Relaxed structures: amorphous La55Si29Hf16 oxide

A learned potential made each cell by melting and quenching, and DFT then relaxed it at 0 K.

A cell of the glass, with its volume free (Hf6La20O64Si11), relaxed in r2SCAN+rVV10:
101
Lattice="11.4414 0 0 0 11.4414 0 0 0 11.4414" pbc="T T T"
O 0.894 11.313 0.018
O 6.398 3.701 0.117
Si 2.566 2.461 0.235
La 5.02 5.633 0.312
Si 1.476 6.629 0.321
O 1.501 8.303 0.305
O 3.858 3.443 0.514
La 3.219 10.3 0.618
O 10.107 9.047 0.883
O 2.874 6.196 1.066
O 6.097 7.465 1.119
O 8.775 0.417 1.346
O 5.645 10.21 1.371
O 1.517 2.609 1.476
La 10.018 4.571 1.526
O 0.428 6.072 1.492
O 5.867 1.364 1.65
La 0.072 0.721 2.032
O 8.882 7.099 2.112
Si 9.446 8.692 2.315
Hf 7.054 11.28 2.381
O 3.634 8.904 2.511
O 8.025 9.448 2.535
O 7.733 4.83 2.724
Hf 5.559 8.6 2.662
O 1.838 10.941 2.757
La 2.326 4.691 2.946
La 1.373 8.402 2.876
O 10.009 2.653 3
La 5.966 3.132 3.201
O 4.603 5.099 3.293
Si 7.997 6.326 3.278
O 10.473 8.692 3.547
O 7.723 1.328 3.723
O 6.654 7.096 3.753
O 5.954 10.291 3.962
Si 9.287 1.698 4.096
O 3.613 2.454 4.136
O 1.618 6.505 4.204
O 10.282 0.421 4.277
La 3.659 11.218 4.358
O 8.983 6.303 4.541
O 4.53 7.816 4.851
Hf 5.267 5.922 5.072
O 1.634 3.669 5.214
O 1.251 9.073 5.177
O 6.162 3.943 5.43
La 10.991 7.132 5.453
Si 2.79 2.518 5.551
O 9.123 2.458 5.569
O 10.709 4.727 5.657
O 2.099 1.047 5.811
O 4.974 1.016 6.106
La 6.142 9.173 6.085
La 0.157 10.902 6.116
Si 0.63 4.334 6.376
La 8.413 4.905 6.35
O 6.634 6.637 6.449
La 2.78 7.81 6.391
O 3.622 10.021 6.361
O 4.132 5.775 6.719
O 3.525 3 6.945
O 1.234 5.76 6.957
Si 8.955 1.908 7.099
Hf 5.61 2.595 7.116
O 8.271 9.259 7.103
O 10.9 8.853 7.284
O 7.403 1.519 7.363
O 9.852 0.616 7.454
O 9.361 6.771 7.482
O 0.667 3.273 7.602
Si 9.435 8.348 7.824
La 3.44 0.276 7.985
O 6.59 4.285 8.008
O 9.347 3.127 8.098
O 5.685 10.548 8.083
O 4.977 8.084 8.18
Hf 5.64 6.101 8.254
O 1.04 11.301 8.404
La 2.349 4.659 8.83
La 7.892 10.948 8.834
O 5.087 2.01 9.093
Si 5.228 9.379 9.159
La 11.386 1.706 9.27
O 9.336 8.79 9.4
O 4.235 5.576 9.573
O 3.825 9.885 9.787
La 8.039 4.081 9.937
O 6.814 6.235 9.879
O 6.538 9.27 10.087
O 9.7 0.149 10.315
O 1.821 2.774 10.261
O 1.224 6.061 10.291
La 0.012 9.63 10.317
O 7.389 1.291 10.639
Hf 5.428 2.035 11.165
O 9.154 5.541 11.202
La 8.045 7.69 11.173
Si 8.872 1.127 11.349
O 9.687 2.551 11.345
O 3.501 1.107 11.437

A cell of the glass, with its volume free (Hf6La20O62Si10), relaxed in r2SCAN+rVV10:
98
Lattice="11.3142 0 0 0 11.3142 0 0 0 11.3142" pbc="T T T"
La 3.21 0.588 0.084
O 5.678 1.017 0.162
Si 0.163 1.706 0.34
O 1.323 7.163 0.277
La 5.34 7.267 0.555
O 5.359 9.736 0.575
O 7.895 10.715 0.563
O 1.12 4.695 0.918
O 0.807 0.361 1.044
O 3.521 2.99 0.968
O 6.957 4.541 1.069
La 1.284 9.29 1.083
Si 0.687 6.189 1.387
O 10.396 6.418 1.555
O 10.999 2.532 1.673
La 8.978 8.362 1.773
La 9.39 0.565 2.121
La 9.356 4.216 2.069
O 3.576 7.894 2.071
O 3.104 10.853 2.114
La 5.794 2.617 2.288
O 8.172 2.339 2.482
O 6.801 7.923 2.452
O 10.772 9.707 2.804
O 1.305 6.378 2.906
La 2.038 3.7 3.02
La 4.852 9.69 3.073
O 6.076 0.438 3.367
O 3.893 5.202 3.629
Hf 3.125 7.029 3.805
O 8.183 10.298 3.824
La 1.412 11.055 3.772
O 4.074 2.604 4.032
O 11.029 4.186 4.003
O 9.462 7.893 4.18
O 1.527 1.866 4.345
O 6.361 3.692 4.386
O 8.474 5.337 4.428
O 2.681 9.071 4.426
O 10.493 0.41 4.512
Si 6.985 11.165 4.571
O 4.861 7.555 4.668
Hf 9.957 9.777 4.839
La 7.094 7.565 4.858
La 10.852 6.166 5.099
Si 7.493 4.4 5.282
O 7.701 1.009 5.426
Hf 4.591 4.391 5.391
O 6.102 10.098 5.422
O 2.507 3.979 5.562
O 1.794 7.056 5.573
Hf 3.149 1.858 5.676
La 11.042 2.545 5.679
O 0.484 9.411 5.743
Si 1.948 8.663 5.859
O 2.824 11.262 5.893
O 8.348 3.364 6.248
O 6.461 5.34 6.177
O 8.914 9.362 6.536
Si 8.191 1.784 6.744
O 4.673 2.749 6.704
O 0.165 4.587 7.04
O 1.697 2.142 7.216
O 3.836 5.394 7.218
O 9.297 6.76 7.23
O 9.658 1.364 7.288
O 2.642 8.946 7.308
O 6.94 7.966 7.461
Hf 2.205 4.161 7.615
Si 8.556 8.169 7.588
La 5.174 9.759 7.854
O 7.231 1.45 7.969
La 1.71 11.14 8.123
La 5.746 6.027 8.459
O 3.859 0.244 8.896
O 10.933 10.323 8.923
La 5.323 2.132 9.025
La 10.455 5.449 8.982
O 0.045 7.64 9.076
O 8.95 8.706 9.096
O 3.35 3.34 9.171
O 4.744 7.987 9.242
O 1.464 5.159 9.304
La 8.893 0.163 9.37
La 2.454 7.478 9.442
Si 10.533 8.906 9.621
O 6.566 10.695 9.627
O 6.617 4.059 9.685
O 2.161 9.766 10.36
O 7.135 6.436 10.525
O 1.321 2.29 10.682
O 9.07 4.58 10.761
O 3.837 5.756 10.755
O 10.069 1.293 10.943
Hf 2.629 4.155 10.858
Si 7.459 4.847 10.857
O 10.421 9.074 11.222
Si 6.378 10.832 11.262

A cell of the glass, with its volume free (Hf6La20O64Si11), relaxed in r2SCAN+rVV10:
101
Lattice="11.4024 0 0 0 11.4024 0 0 0 11.4024" pbc="T T T"
La 10.35 4.381 0.225
O 7.522 1.585 0.331
O 0.064 6.771 0.493
O 2.776 0.664 0.619
Si 4.365 0.805 0.718
La 6.79 6.197 0.738
La 1.37 10.349 1.044
La 2.662 6.677 1.091
Si 4.835 9.305 1.058
La 9.17 0.138 1.154
O 5.213 10.891 1.236
O 11.313 0.674 1.622
O 8.858 7.331 1.598
O 4.635 2.037 1.752
O 5.82 8.292 1.824
O 3.374 9.068 1.765
O 3.2 4.486 1.892
O 8.634 4.516 2.115
La 1.602 2.531 2.152
O 11.264 4.001 2.248
La 6.862 2.77 2.478
O 5.836 4.982 2.684
O 9.002 1.828 2.817
O 0.424 9.201 2.809
La 10.794 7.251 2.945
O 9.109 10.27 3.082
O 3.146 6.801 3.242
O 2.098 0.51 3.334
Hf 9.802 3.527 3.549
Hf 3.993 5.029 3.717
La 4.407 8.555 4.016
La 11.369 11.151 4.113
O 11.385 2.293 4.402
O 2.046 4.499 4.401
La 7.609 5.966 4.425
O 6.247 1.131 4.547
O 10.412 5.359 4.533
O 8.924 8.022 4.52
Si 8.616 9.624 4.451
O 7.915 3.721 4.586
La 3.674 1.156 4.669
O 7.023 9.873 4.772
O 5.29 6.464 4.906
O 4.414 3.488 5.114
O 0.771 7.476 5.167
O 4.7 10.598 5.374
Si 6.22 11.155 5.426
Hf 0.774 5.395 5.628
O 1.651 10.14 5.55
O 9.499 10.257 5.674
Si 0.441 2.255 5.979
O 3.252 8.072 5.99
Si 1.705 8.575 6.006
O 2.069 2.073 6.232
La 6.643 2.865 6.417
O 11.242 0.865 6.549
O 0.062 3.678 6.618
O 8.136 6.058 6.727
O 6.691 0.211 6.924
La 9.782 7.923 6.897
O 2.496 5.442 6.98
O 8.788 2.508 7.079
Hf 3.408 3.577 7.091
La 4.852 6.661 7.199
O 11.13 6.117 7.346
O 4.42 1.725 7.435
O 1.035 8.608 7.485
La 9.093 0.326 7.643
O 5.134 4.444 7.568
La 1.642 11.218 7.973
La 9.539 4.438 8.061
O 8.327 9.237 8.082
O 5.846 8.501 8.694
O 4.024 10.448 8.738
Hf 5.456 0.627 8.809
O 10.829 10.676 8.781
La 1.291 6.666 8.897
O 3.435 7.721 8.894
O 1.034 1.718 9.141
O 6.797 2.157 9.092
O 2.786 3.701 9.082
Si 4.357 8.961 9.315
Si 7.257 9.214 9.274
O 0.211 4.362 9.436
O 10.67 8.036 9.368
O 6.875 10.762 9.581
Si 1.333 3.18 9.701
Si 11.191 9.525 9.831
O 9.021 3.035 10.122
O 1.38 9.563 10.107
Si 7.485 2.662 10.509
O 8.975 5.904 10.467
O 4.79 1.269 10.606
O 7.74 8.406 10.59
O 4.575 9.008 10.904
La 4.193 3.761 11.157
O 6.605 3.905 11.161
Hf 9.595 7.627 11.189
O 1.556 3.341 11.314
O 4.476 5.996 11.312
O 10.4 9.695 11.271

A cell of the glass, with its volume free (Hf6La20O62Si10), relaxed in r2SCAN+rVV10:
98
Lattice="11.3537 0 0 0 11.3537 0 0 0 11.3537" pbc="T T T"
O 4.792 2.803 0.018
O 9.132 1.298 0.136
O 6.009 5.873 0.116
O 3.281 6.999 0.082
Si 10.157 6.104 0.4
O 11.108 9.766 0.541
La 1.786 0.366 0.759
O 8.548 6.061 0.836
O 2.412 9.316 0.955
Si 5.225 10.872 1.03
O 7.366 3.68 1.06
Si 7.108 5.251 1.127
La 8.84 10.489 1.146
O 5.295 9.252 1.308
O 6.599 0.293 1.525
O 2.15 2.385 1.734
O 4.064 0.406 1.828
Hf 4.076 2.681 1.845
O 3.595 4.676 1.821
O 10.954 6.325 1.802
La 4.478 6.95 2.136
La 8.831 2.444 2.54
O 6.652 5.798 2.624
La 0.809 8.818 2.69
O 11.035 2.446 2.795
La 1.198 4.346 2.831
O 0.806 11.142 2.762
O 8.6 0.131 3.249
O 9.95 9.001 3.191
La 8.84 6.915 3.296
O 5.141 2.691 3.494
O 2.277 6.834 3.462
O 8.968 4.577 3.815
La 5.99 0.601 4.118
Hf 0.436 1.148 4.223
O 7.535 8.646 4.163
O 4.548 7.671 4.345
O 7.566 2.252 4.548
O 1.781 2.682 4.533
La 6.424 4.23 4.69
Hf 8.974 10.154 4.674
Si 2.981 7.513 4.767
O 2.327 9.042 4.768
O 0.505 4.949 5.021
O 1.94 0.204 5.349
O 10.618 11.142 5.339
O 4.515 10.452 5.524
O 10.691 2.569 5.583
Hf 9.899 4.492 5.606
O 9.51 6.596 5.564
Si 2.899 10.321 5.691
O 7.427 10.963 5.791
La 6.15 8.523 5.921
O 2.926 6.856 6.222
Hf 1.21 3.484 6.254
O 5.503 2.237 6.356
O 5.833 5.941 6.373
O 8.1 4.157 6.511
O 9.028 9.018 6.54
O 3.32 3.851 6.611
La 8.029 1.751 6.904
Si 9.745 7.59 6.853
O 11.308 7.832 7.161
O 2.614 10 7.255
Si 4.441 2.874 7.355
O 11.027 4.416 7.485
Hf 4.061 5.756 7.453
La 0.339 10.775 7.488
O 1.09 1.985 7.737
O 9.005 6.882 8.13
O 6.16 9.124 8.219
O 9.776 0.799 8.256
O 3.625 1.801 8.308
O 5.09 3.949 8.397
La 7.309 5.261 8.393
La 4.505 10.826 8.539
O 6.734 0.649 8.63
La 8.27 10.177 8.626
O 2.497 5.504 8.731
La 0.346 6.202 8.776
Si 2.096 1.815 9.012
O 5.134 6.438 8.975
O 8.181 3.22 9.206
O 10.56 9.637 9.294
O 1.853 0.316 9.586
La 10.298 2.574 9.711
O 3.707 9.059 9.908
O 1.847 2.936 10.122
O 1.226 8.227 10.225
La 5.857 8.189 10.421
La 3.765 4.754 10.57
Si 11.091 8.859 10.571
La 6.798 1.8 10.668
O 10.618 4.888 10.809
O 10.26 7.459 10.819
O 7.798 9.456 10.753
O 5.109 11.185 10.793
Si 2.687 8.44 10.967

A cell of the glass, with its volume free (Hf5La20O62Si11), relaxed in r2SCAN+rVV10:
98
Lattice="11.3766 0 0 0 11.3766 0 0 0 11.3766" pbc="T T T"
O 6.489 0.395 0.075
Si 10.955 2.869 0.25
La 2.788 4.221 0.348
O 5.119 4.693 0.453
Si 10.471 8.24 0.499
O 10.908 4.438 0.597
O 9.49 9.55 0.584
La 1.761 0.341 0.851
O 10.401 1.712 1.268
Hf 5.114 8.986 1.526
O 3.109 9.8 1.648
Si 6.426 0.603 1.673
La 2.042 7.583 1.748
O 7.075 8.643 1.654
O 3.189 2.132 1.974
O 5.921 2.146 2.012
O 10.893 7.753 1.978
O 7.995 0.532 2.117
La 6.653 4.946 2.237
O 8.72 3.815 2.447
O 5.484 10.885 2.394
O 1.62 5.2 2.468
O 4.357 7.442 2.497
La 10.513 5.418 2.746
Si 4.526 2.421 2.865
O 1.213 0.196 3.051
Hf 9.233 1.954 3.104
La 8.9 9.357 3.103
O 8.532 6.625 3.235
O 4.531 3.974 3.313
O 9.807 0.06 3.935
O 11.017 2.55 3.913
La 3.24 10.758 3.96
La 1.908 3.68 4.139
O 4.621 1.463 4.179
O 1.899 8.12 4.156
O 6.251 6.097 4.279
Si 7.663 6.81 4.59
O 10.52 8.476 4.678
Hf 0.13 0.591 4.787
O 8.193 2.443 4.778
La 4.133 6.916 4.828
O 7.594 8.384 4.998
O 0.036 5.032 5.119
Si 0.7 8.632 5.123
O 4.534 9.253 5.102
O 2.171 1.307 5.335
O 0.972 10.2 5.472
La 6.19 2.153 5.832
O 2.694 5.165 5.751
O 8.314 6.054 5.899
La 9.713 3.693 6.155
O 10.864 1.568 6.468
O 0.697 7.708 6.514
O 5.759 4.22 6.619
Hf 1.036 5.768 6.823
La 5.982 9.375 6.757
Si 2.604 1.555 6.872
O 8.408 10.165 6.889
O 5.385 7.142 7.011
La 9.562 8.168 6.982
O 4.177 1.767 7.171
O 1.813 2.877 7.395
Hf 6.89 5.693 7.481
O 6.712 0.593 7.624
O 2.111 0.276 7.813
La 3.807 4.219 7.904
O 8.24 4.27 7.941
O 10.965 4.936 7.919
Si 8.076 11.169 8.114
O 2.374 5.998 8.312
O 4.226 9.935 8.285
O 8.024 7.094 8.508
O 9.206 0.783 8.678
La 0.062 1.664 8.662
O 10.588 9.035 8.864
Si 2.929 10.667 8.871
O 5.576 5.522 9.244
O 1.882 9.427 9.181
O 7.651 10.259 9.422
La 3.702 7.513 9.45
La 5.301 1.391 9.652
La 9.438 5.035 9.82
Si 0.355 9.601 9.787
O 3.79 3.122 9.901
O 3.237 0.13 10.207
O 6.664 3.201 10.164
O 9.997 2.676 10.307
O 0.145 11.152 10.259
Si 6.146 4.673 10.564
La 7.555 8.172 10.67
La 8.945 0.377 11.036
O 9.745 7.093 11.038
O 5.204 8.459 11.002
O 1.087 2.452 11.163
O 7.405 5.579 11.158
O 2.729 6.499 11.222
O 0.522 8.748 11.208

A cell of the glass, with its volume free (Hf6La20O62Si10), relaxed in r2SCAN+rVV10:
98
Lattice="11.317 0 0 0 11.317 0 0 0 11.317" pbc="T T T"
La 8.713 5.391 0.041
La 0.834 3.986 0.1
O 6.734 2.859 0.202
O 1.871 1.651 0.289
Si 5.427 6.504 0.533
O 9.282 10.148 0.457
O 6.773 7.363 0.735
Si 9.962 8.768 1.018
La 11.272 0.45 1.098
O 10.158 3.89 1.111
La 2.425 7.591 1.178
O 5.971 0.663 1.355
O 0.217 9.053 1.428
Si 5.912 2.32 1.528
La 3.492 0.22 1.584
O 1.905 5.431 1.557
O 4.33 2.632 1.697
La 6.698 9.546 1.705
O 4.65 6.135 1.888
O 4.317 9.291 1.893
O 9.183 1.039 2.152
O 8.172 5.352 2.376
O 9.255 8.444 2.456
O 1.541 11.216 2.85
O 6.695 2.763 2.864
La 9.095 3.374 3.02
La 3.447 4.515 3.086
Si 8.851 0.344 3.582
O 0.755 2.734 3.597
O 2.467 7.982 3.647
O 7.493 10.784 3.625
La 8.018 6.989 3.743
O 6.054 8.265 3.879
La 0.217 9.064 3.884
Hf 4.201 9.046 4.01
O 4.139 11.092 4.042
O 10.119 10.861 4.223
La 5.981 1.296 4.608
O 1.519 5.087 4.603
O 8.519 1.518 4.701
La 2.073 1.01 4.798
O 3.864 2.705 4.764
Si 0.494 3.847 4.763
O 10.243 4.209 4.973
O 4.386 5.485 5.348
O 10.159 7.699 5.28
O 1.663 10.059 5.681
O 4.16 8.439 5.903
O 6.534 3.298 5.958
La 2.414 6.783 6.026
O 1.007 2.991 6.139
O 8.179 6.254 6.152
Hf 4.63 3.769 6.376
La 8.845 11.094 6.504
Si 9.243 7.459 6.603
La 5.868 7.102 6.69
O 6.465 0.149 6.78
La 8.626 3.854 6.939
O 8.325 8.794 6.86
Si 1.139 9.732 7.18
O 4.44 1.834 7.276
O 9.672 1.886 7.432
O 0.898 8.135 7.354
O 11.219 10.769 7.423
O 0.507 5.182 7.541
Si 1.306 3.773 7.56
O 2.884 4.204 7.589
Si 5.64 0.927 7.926
O 5.454 4.802 8.054
O 3.776 6.981 8.078
O 9.834 7.116 8.088
O 2.219 10.081 8.426
O 0.952 2.628 8.705
O 6.427 7.887 8.728
O 6.67 1.848 8.821
Hf 10.647 0.969 8.894
O 8.978 11.058 8.934
O 4.808 0.075 9.028
Hf 0.323 6.617 9.037
O 8.049 4.325 9.218
Hf 3.868 5.52 9.39
La 2.983 1.557 9.549
La 8.37 8.789 9.48
La 4.706 9.104 9.463
Hf 6.244 3.674 9.641
O 4.127 3.434 9.924
O 1.963 5.612 9.878
Si 1.576 9.795 9.956
O 1.097 8.265 10.121
O 0.478 10.961 10.118
O 10.707 5.387 10.193
O 10.069 1.641 10.636
O 6.669 9.971 10.648
La 7.881 0.729 10.844
O 5.777 5.312 10.789
O 4.213 7.158 10.872
O 2.821 10.101 10.954
O 9.681 7.642 11.214
